Relaxed structures from a DFT study of an O vacancy near the interface of amorphous SiO2 on amorphous InGaZnO4

They can include metastable forms and reference structures, such as a clean host or a free molecule. Learned potentials proposed many of the starting structures, and made any amorphous part.

A periodic cell (Ga40In40O299Si70Zn40), relaxed in HSE06:
489
Lattice="11 11 0 -11 11 0 0 0 26.3236" pbc="T T T"
O -6.249 10.307 0.036
Si -1.696 10.057 0.098
Si 9.306 10.074 0.1
O 7.615 9.947 0.166
O -3.388 9.954 0.172
O -1.252 11.527 0.416
O 9.73 11.546 0.432
O -4.283 12.884 0.406
O 6.698 12.881 0.403
O 1.535 7.472 0.529
O 1.556 18.481 0.524
Zn 0.418 5.774 0.617
Zn -2.152 13.137 0.57
Zn 8.817 13.15 0.647
O -6.354 14.742 0.554
O 4.639 14.749 0.557
Zn 0.427 16.8 0.6
O 2.165 2.494 0.74
Ga -4.729 11.147 0.725
Ga 6.268 11.14 0.705
O 2.166 13.485 0.713
O -8.881 10.441 0.825
O 2.149 10.446 0.805
In -5.61 5.787 0.909
In 5.376 5.782 0.91
O -1.491 6.019 1.006
O -1.481 17.04 0.996
O -4.359 7.444 1.123
O 6.624 7.443 1.106
O -1.023 9.02 1.174
O -1.017 20.034 1.173
In -2.39 7.574 1.893
Ga 0.91 8.681 1.937
In -2.412 18.592 1.858
Ga 0.936 19.708 1.919
Zn 2.978 3.865 2.002
Zn 2.999 14.853 1.967
O 1.021 4.701 2.218
In -9.105 11.996 2.214
In 1.905 11.983 2.188
O -1.941 14.205 2.166
O 1.056 15.716 2.188
O -1.975 3.167 2.264
O 6.035 10.747 2.461
O -4.942 10.771 2.487
O 4.308 5.379 2.672
Zn -6.369 9.372 2.736
O 4.329 16.389 2.673
O -8.26 8.45 2.839
Zn 4.612 9.353 2.754
Ga -0.329 3.569 2.911
O 2.696 8.436 2.851
Ga -0.3 14.582 2.851
O -0.054 7.451 3.103
O 0.736 10.228 3.119
O -0.002 18.465 3.084
O -5.006 13.819 3.196
O 6.01 13.807 3.21
O 0.748 21.22 3.151
O -7.486 10.928 3.342
O 3.498 10.913 3.34
O 0.439 12.975 3.295
O 0.445 1.973 3.36
Zn -3.146 13.453 3.429
O 3.126 13.513 3.433
O -7.883 13.519 3.455
Zn 7.866 13.441 3.614
O -2.845 8.527 3.672
O 8.15 8.512 3.654
Zn 3.684 17.976 3.746
Zn 3.646 6.961 3.755
Zn 7.388 10.264 3.84
Ga -5.451 15.494 3.797
Ga 5.553 15.479 3.79
Zn 0.772 5.872 3.935
Zn -3.592 10.28 3.87
O -3.996 16.604 3.93
Zn 0.813 16.883 3.907
O -3.979 5.567 3.958
In -5.969 12.19 4.029
In 5.023 12.18 3.999
Ga -8.74 9.831 4.16
Ga 2.229 9.83 4.157
O -2.45 11.828 4.242
O -5.842 8.193 4.273
O 5.121 8.168 4.273
O 8.562 11.748 4.291
O -0.65 4.484 4.544
O -0.625 15.491 4.487
In -0.365 11.603 4.65
In -0.363 0.581 4.704
In -1.048 19.162 4.742
In -1.065 8.141 4.794
O 2.405 6.106 4.944
Zn -4.156 7.357 4.872
Zn 6.839 7.386 4.907
O 2.443 17.121 4.946
O 6.111 10.84 5.237
Ga -8.457 13.182 5.182
Ga 2.559 13.194 5.168
O -4.837 10.875 5.28
In -2.571 15.901 5.327
In -2.612 4.883 5.427
O -9.258 11.524 5.416
O 1.736 11.551 5.391
O 4.783 15.546 5.464
O -6.244 15.561 5.458
O 7.349 14.043 5.642
O -3.709 14.162 5.603
O -8.315 8.995 5.707
O 2.624 9.001 5.714
O -0.456 9.824 5.718
O -2.411 6.91 5.847
O -2.363 17.896 5.808
O -0.515 20.806 5.778
O -6.767 12.839 5.905
O 4.261 12.874 5.9
Zn -5.939 9.299 5.984
Zn 5.024 9.29 5.983
O 0.178 6.999 6.109
O 0.19 18.003 6.066
O 1.872 14.557 6.239
O 1.866 3.532 6.288
Ga 3.148 4.966 6.3
O -0.896 12.851 6.304
Zn -0.118 14.641 6.337
Ga 3.183 15.95 6.314
O -0.884 1.804 6.36
Zn -0.142 3.603 6.368
In -3.072 12.255 6.36
Ga 1.91 18.484 6.447
Ga 1.875 7.519 6.521
In 7.937 11.976 6.476
Ga 5.694 14.461 6.714
Ga -5.326 14.571 6.761
O 6.354 8.075 6.928
O -4.769 7.942 6.983
O -1.549 4.75 7.316
In -8.908 10.496 7.265
In 1.984 10.484 7.25
O -1.558 15.761 7.271
Ga -1.064 17.621 7.43
O 2.965 6.37 7.452
Ga -0.994 6.605 7.517
O -2.827 10.514 7.454
O 2.983 17.373 7.456
Zn -0.961 9.82 7.597
O -6.729 10.163 7.588
O 4.219 10.166 7.57
Ga 4.471 11.985 7.637
O -4.866 12.87 7.611
O -4.389 4.867 7.655
Ga 7.635 9.271 7.66
Ga -6.476 11.994 7.651
O 6.114 12.798 7.651
O -4.392 15.955 7.693
Zn -0.49 20.452 7.693
Ga -3.471 8.851 7.903
O -7.004 14.889 7.887
O 3.987 14.882 7.895
O 1.484 19.62 8.077
O 1.578 8.623 8.181
O -8.229 12.269 8.209
O 2.717 12.272 8.166
O -1.832 19.193 8.173
O -1.784 8.119 8.256
Zn -0.641 12.663 8.341
Zn -0.636 1.593 8.364
Ga 2.38 3.026 8.443
Zn -5.297 6.621 8.395
Zn 5.918 6.8 8.413
O 0.304 10.985 8.446
O -10.614 10.961 8.496
O 8.473 13.147 8.511
O -2.516 13.236 8.455
Ga 2.385 14.028 8.469
Ga -3.023 3.977 8.598
Ga -3.022 15.044 8.591
O 0.554 14.285 8.724
O 0.547 3.234 8.755
O 0.361 6.156 8.792
O 0.301 17.222 8.755
In 2.316 6.984 9.391
O 6.905 9.394 9.41
Ga -4.187 12.518 9.411
In 2.248 18.007 9.374
O -6.685 7.679 9.49
O 4.401 7.677 9.475
Ga 6.74 12.5 9.48
O -4.141 9.133 9.612
Ga -0.218 15.721 9.633
Ga -0.221 4.671 9.666
In 4.754 9.655 9.691
O -5.955 11.732 9.692
O 4.975 11.745 9.732
In -6.221 9.64 9.75
Zn -6.176 15.124 9.773
Zn 4.807 15.103 9.804
O -2.062 4.874 9.931
O -4.382 14.342 9.926
O 6.604 14.33 9.938
O -2.046 15.896 9.924
Zn 0.927 9.654 9.991
Zn 0.966 20.775 10.122
O -7.885 14.056 10.239
O 3.106 14.031 10.256
O -4.719 6.168 10.395
O -4.624 17.271 10.418
O 3.474 16.587 10.543
O 3.542 5.59 10.553
O 2.843 10.134 10.75
O -8.126 10.168 10.774
O -3.327 11.747 10.841
In -2.64 9.716 10.901
In 8.334 9.746 10.851
O -0.684 10.365 10.86
O 10.284 10.424 10.863
O 7.635 11.776 10.92
In 3.152 12.132 11.024
In -7.812 12.171 11.008
O 1.402 7.994 11.082
O 1.391 19.042 11.078
Ga -3.075 5.866 11.184
Ga -3.024 16.863 11.215
O 0.55 4.988 11.323
Ga -6.24 6.757 11.29
Ga 4.818 6.773 11.292
O 0.538 16.005 11.301
O -1.214 13.523 11.444
O -1.214 2.556 11.458
Zn 2.395 4.328 11.513
Zn 2.367 15.308 11.515
O -2.015 7.286 11.654
O -1.972 18.291 11.664
In -3.24 13.684 11.809
In 7.758 13.728 11.824
Ga -0.412 0.95 11.886
Ga -0.402 11.912 11.86
O 1.304 1.6 12.001
O 4.765 8.515 12.05
O 1.293 12.604 12.006
O -6.241 8.509 12.054
In 0.137 6.92 12.336
In 0.14 17.931 12.34
O -5.254 13.515 12.354
O 5.735 13.539 12.372
Zn -0.391 3.867 12.64
O -3.419 4.696 12.568
Zn -0.407 14.857 12.611
O -3.39 15.66 12.561
In 2.707 8.925 12.718
In -8.283 8.936 12.754
O -3.42 9.499 12.806
O 7.565 9.495 12.752
O 4.592 5.738 13.061
O -7.363 12.161 13.075
O 3.626 12.159 13.084
O 4.562 16.737 13.056
O 2.486 4.192 13.445
O 2.211 6.876 13.381
O -1.057 11.054 13.421
O 9.941 11.064 13.433
O 2.456 15.197 13.449
O 2.195 17.886 13.381
Zn -2.486 7.904 13.517
Ga -5.228 9.214 13.526
Ga 5.765 9.222 13.52
Si -5.851 12.563 13.549
Zn -2.478 18.939 13.507
Si 5.138 12.567 13.554
O -0.74 5.519 13.661
O -0.597 8.392 13.686
O -5.052 11.15 13.675
Zn -3.073 11.218 13.741
O 5.948 11.156 13.668
Zn 7.919 11.236 13.655
O -0.736 16.512 13.65
O -0.588 19.405 13.696
O -9.623 10.143 13.761
O 1.377 10.125 13.754
Si 3.146 5.645 13.887
In -5.019 15.255 13.883
In 5.953 15.257 13.888
Si 3.121 16.645 13.888
In 1.939 2.088 14
O -2.751 13.113 13.998
In 1.927 13.087 14.008
O 8.25 13.122 13.993
Si -0.155 9.877 14.146
O -0.121 13.704 14.148
O -0.116 2.694 14.158
Si -0.155 20.89 14.159
O -4.321 7.79 14.407
O 6.703 7.821 14.411
O -6.896 9.236 14.518
O 4.102 9.237 14.509
O -5.846 13.572 14.78
O 5.132 13.569 14.791
Si -1.516 2.554 14.975
Si -1.514 13.558 14.971
Si -1.228 5.464 15.2
Si -1.224 16.464 15.189
O -2.331 6.652 15.419
O -2.319 17.657 15.416
O -1.892 4.033 15.534
O -4.639 5.335 15.516
O 3.44 5.65 15.476
O -1.894 15.036 15.53
O -4.629 16.353 15.502
O 3.428 16.653 15.475
Si -3.976 6.753 15.622
Si -3.963 17.768 15.618
O -0.634 10.022 15.704
O -0.628 21.029 15.716
O -8.865 13.023 15.97
O 2.111 13.018 15.979
Si -6.924 9.709 16.085
Si 4.076 9.707 16.075
O 0.049 16.69 16.139
O -1.277 1.548 16.211
O 0.042 5.692 16.153
O -1.265 12.548 16.204
O -5.603 10.611 16.292
O 5.395 10.612 16.286
O -8.236 10.531 16.509
O 2.763 10.527 16.502
O -3.093 10.782 16.493
O 7.906 10.772 16.513
Si -1.485 11.012 16.652
Si 9.509 11.012 16.662
Si 3.61 5.133 17.006
O -4.328 7.42 17.046
O 6.676 7.423 17.046
Si 3.603 16.134 17.006
O -6.76 8.471 17.092
O 4.241 8.47 17.084
Si -8.511 12.015 17.141
Si 2.483 12.006 17.141
O -6.589 14.756 17.071
O 4.4 14.756 17.069
Si -4.477 11.201 17.264
Si 6.517 11.201 17.262
O -4.674 12.798 17.413
O 6.32 12.8 17.406
O 2.112 4.971 17.622
Si 0.592 5.516 17.645
O 2.108 15.977 17.625
Si 0.587 16.518 17.636
Si -5.721 7.513 17.868
Si 5.28 7.515 17.864
Si -6.026 13.542 17.944
Si 4.968 13.54 17.937
O 4.473 6.129 17.951
O -7.197 12.432 18.009
O 3.798 12.43 18.005
O 4.47 17.128 17.951
O -1.053 10.762 18.177
O 9.954 10.765 18.184
O -9.711 11.944 18.217
O 1.29 11.922 18.226
O 0.567 6.999 18.3
O 0.555 18 18.292
O -0.383 4.545 18.505
O -0.388 15.54 18.487
O -4.537 10.549 18.744
O 6.448 10.558 18.744
Si -0.054 0.712 19.048
Si -0.06 11.702 19.048
O -0.902 2.068 19.288
O -5.255 8.087 19.317
O 5.74 8.092 19.314
O -0.9 13.064 19.282
O -5.643 14.102 19.421
O 5.35 14.1 19.415
O 2.598 8.11 19.619
O 2.591 19.108 19.608
Si 1.158 7.379 19.737
Si 1.147 18.385 19.728
Si -0.648 3.574 19.768
Si -0.646 14.573 19.754
Si -5.135 9.607 19.902
Si 5.863 9.61 19.902
O -6.662 9.955 20.333
O 4.34 9.959 20.348
O 3.117 3.982 20.454
O 0.169 8.387 20.519
O -10.696 11.033 20.459
O 0.282 11.021 20.462
O 3.122 15.012 20.452
O 0.163 19.401 20.506
O 1.36 6.022 20.576
O 1.341 17.031 20.574
O 0.65 3.517 20.713
O -1.884 4.095 20.699
O 0.658 14.52 20.692
Si -6.3 14.842 20.676
Si 4.703 14.844 20.672
O -1.883 15.101 20.679
O 5.241 5.357 20.877
Si -7.671 8.82 20.867
Si 3.33 8.825 20.88
O 5.268 16.351 20.874
Si 1.779 4.568 21.107
Si 1.774 15.58 21.1
O 6.729 9.77 21.246
Si 0.61 9.719 21.34
O -4.28 9.767 21.254
Si 0.614 20.726 21.334
O -6.949 7.651 21.741
O -8.819 9.571 21.72
O 2.179 9.581 21.724
O 4.048 7.659 21.759
O -6.026 13.998 22.024
O 4.966 13.991 22.017
Si -5.989 6.398 22.075
Si 5.005 6.401 22.085
Si -2.181 3.947 22.281
Si -2.175 14.962 22.263
O -4.528 6.95 22.436
O 6.473 6.945 22.429
O -3.452 14.023 22.524
O 7.536 14.015 22.534
O 1.922 4.716 22.7
O -0.177 9.811 22.726
O 1.913 15.726 22.695
O -0.177 20.82 22.716
O -2.102 8.022 22.84
Si -4.247 10.352 22.779
Si 6.755 10.352 22.773
O -2.103 19.035 22.847
O -4.916 11.822 22.871
O 6.072 11.814 22.873
O -0.862 3.403 23.033
O -2.467 5.395 23.006
Si -4.879 13.418 22.992
Si 6.106 13.411 22.992
O -0.844 14.427 23
O -2.46 16.408 22.989
O -2.667 10.586 23.094
O 8.332 10.598 23.093
Si -3.145 6.864 23.218
Si -3.145 17.872 23.214
O 4.363 5.565 23.345
O 4.363 16.56 23.329
Si -1.57 9.456 23.41
Si 9.433 9.471 23.41
O 6.101 9.343 23.824
O -4.908 9.358 23.842
Si 2.914 5.056 23.908
Si 2.915 16.058 23.897
O -5.208 13.874 24.514
O 5.77 13.871 24.512
Si -0.449 3.432 24.602
Si -0.44 14.451 24.571
O 2.349 6.336 24.737
O 2.362 17.342 24.732
O 0.727 2.357 24.849
O 2.957 3.692 24.797
O -3.415 6.905 24.825
O 0.725 13.365 24.824
O 2.959 14.693 24.782
O -3.417 17.903 24.821
O -1.318 9.394 24.994
O -1.303 20.423 24.992
O -8.176 9.084 25.088
O 2.811 9.073 25.074
O -8.028 11.919 25.127
O 2.968 11.916 25.089
O -0.125 4.928 25.184
O -0.121 15.938 25.175
O -1.872 14.178 25.317
Si 2.239 2.365 25.444
O -1.871 3.166 25.37
Si 2.238 13.361 25.419
In -2.309 5.258 25.644
In -4.812 8.439 25.628
In 6.169 8.439 25.618
In -2.307 16.263 25.643
Si 2.732 7.57 25.716
Si 2.75 18.573 25.712
Si -7.851 10.477 25.9
Si 3.156 10.475 25.867
Si -5.049 14.202 26.087
Si 5.939 14.199 26.084
O -6.695 7.274 26.182
O 4.285 7.272 26.191
O -4.138 4.54 26.305
O 4.764 10.304 26.3
O -4.129 15.543 26.318
